Relaxed point defects in ScAl3O6 (R3)

Each is one defect in a periodic cell, named by the atoms that it adds and removes. Nearby atoms may have rearranged, and its site needn't be the most stable one. Unless it was free, the lattice is the bulk crystal's, which may come from another functional.

F in place of one O atom (Al24FO47Sc8, atomic moments summing to 0.8 μB), loosely relaxed in r2SCAN:
80
Lattice="-4.9117 -8.5074 0 -9.8234 0 0 -4.9117 -2.8358 -8.8159" pbc="T T T"
Sc -12.297 -7.085 -8.752
Sc -14.674 -2.882 -8.812
Sc -9.836 -2.838 -8.766
Sc -7.345 -7.093 -8.748
O -15.609 -9.642 -8.062
O -8.493 -8.722 -8.066
O -15.272 -7.192 -8.06
O -13.153 -5.389 -8.061
O -8.253 -5.406 -8.059
O -10.858 -4.449 -8.071
O -5.98 -4.433 -8.051
O -12.796 -2.94 -8.068
F -10.808 -9.727 -8.021
O -13.308 -8.698 -8.04
O -10.4 -7.256 -8.046
O -7.956 -2.933 -8.039
Al -17.205 -9.931 -7.171
Al -14.747 -5.657 -7.166
Al -9.831 -5.672 -7.162
Al -12.395 -9.957 -7.064
Al -14.758 -8.488 -6.735
Al -9.79 -8.449 -6.66
Al -12.279 -4.254 -6.741
Al -7.377 -4.266 -6.737
O -8.946 -9.959 -5.941
O -13.86 -9.948 -5.895
O -16.477 -8.552 -5.943
O -11.531 -8.585 -5.939
O -13.926 -6.99 -5.927
O -9.007 -6.972 -5.911
O -11.371 -5.723 -5.935
O -6.462 -5.713 -5.919
O -13.997 -4.304 -5.93
O -9.091 -4.305 -5.917
O -11.479 -2.735 -5.924
O -6.595 -2.734 -5.907
Al -12.279 -7.094 -5.04
Al -7.355 -7.079 -5.018
Al -9.836 -2.839 -5.023
Al -4.925 -2.839 -5.048
Sc -4.898 -5.667 -4.362
Sc -2.455 -1.412 -4.356
Sc -9.817 -5.659 -4.341
Sc -7.366 -1.421 -4.292
O -13.149 -8.221 -3.661
O -8.229 -8.228 -3.655
O -10.856 -7.265 -3.664
O -5.947 -7.258 -3.656
O -12.83 -5.76 -3.657
O -10.688 -3.974 -3.651
O -3.489 -3.001 -3.665
O -5.459 -1.516 -3.655
O -7.92 -5.772 -3.632
O -5.772 -3.98 -3.649
O -8.409 -3.019 -3.643
O -10.392 -1.516 -3.646
Al -14.74 -8.499 -2.76
Al -9.816 -8.499 -2.753
Al -12.273 -4.239 -2.753
Al -7.361 -4.253 -2.745
Al -12.273 -7.082 -2.34
Al -7.361 -7.094 -2.318
Al -9.822 -2.84 -2.322
Al -4.9 -2.814 -2.342
O -11.37 -8.552 -1.535
O -6.461 -8.542 -1.508
O -13.994 -7.108 -1.541
O -9.082 -7.143 -1.517
O -11.468 -5.578 -1.522
O -6.533 -5.598 -1.481
O -8.907 -4.306 -1.513
O -3.985 -4.252 -1.533
O -11.529 -2.887 -1.515
O -6.613 -2.898 -1.521
O -8.985 -1.337 -1.545
O -4.098 -1.313 -1.519
Al -4.847 -5.601 -0.707
Al -9.824 -5.678 -0.627
Al -7.347 -1.429 -0.632
Al -2.453 -1.422 -0.615
